Monoclinic FrCdI3 from first principles

The starting structure is a guess, made by putting other elements into another crystal's structure, with its cell estimated from like compounds, by learned potentials and a fit to DFT's volumes.

The geometry is from HSE06 (our DFT code, 480 eV cutoff) under symmetry constraints. Single-point runs followed with the hybrid HISS+SOC (our DFT code). Values from r2SCAN (our DFT code) follow a separate relaxation.

Computing times, on virtual CPUs of a shared AMD EPYC server
Method | k-points | One run
HSE06 (our DFT code) | 3×3×4 | 68 s on 6 CPUs
r2SCAN (our DFT code) | 3×3×4 | 71 s on 2 CPUs
MS1 (VASP) | 3×3×4 | not given
r2SCAN+rVV10 (our DFT code) | 3×3×4 | 30 s on 2 CPUs
HISS+SOC (our DFT code) | 2×2×3 | 5.7 min on 8 CPUs
One run is the wall time to compute the 10-atom cell from scratch, at fixed geometry with those k-points, plus any analysis of its bands, orbitals and charges, which differs between methods. Semilocal runs correct the energies, forces and stresses of HISS+SOC (our DFT code) for a coarse k-mesh, and a single run's time leaves them out.

The formation energy's elemental references include the I2 molecule. HISS is a doubly range-separated hybrid on PBE, with exact exchange only at middle range.

The crystal is monoclinic (C2/m). Its primitive cell in fractional coordinates:
a, b, c = 9.248, 9.248, 6.238 Å; α, β, γ = 91.28°, 91.28°, 77.36°
Cd 0.6677 0.3323 0
Cd 0.3323 0.6677 0
I 0.3967 0.3967 0.2352
I 0.6033 0.6033 0.7648
I 0.9196 0.3345 0.2431
I 0.0804 0.6655 0.7569
I 0.6655 0.0804 0.7569
I 0.3345 0.9196 0.2431
Fr 0.1974 0.1974 0.7506
Fr 0.8026 0.8026 0.2494

Fr has 8 I at 4.05 to 4.38 Å; Cd has 4 I at 2.75 to 2.87 Å.

At 0 K, PBEsol in our DFT code finds no imaginary vibration at the zone centre.

Property | Method and value
Band gap (eV) | HSE06 gives 3.85, r2SCAN gives 3.25, HISS+SOC gives 3.88
Formation energy (eV/atom) | HSE06 gives −1.201, r2SCAN gives −1.296
Volume per atom (Å³) | HSE06 gives 52.04, r2SCAN gives 49.75
Harmonic-mean electron mass (m_e) | r2SCAN gives 0.359, HISS+SOC gives 0.337
Harmonic-mean hole mass (m_e) | r2SCAN gives 0.98, HISS+SOC gives 0.84

In HSE06 the gap is direct.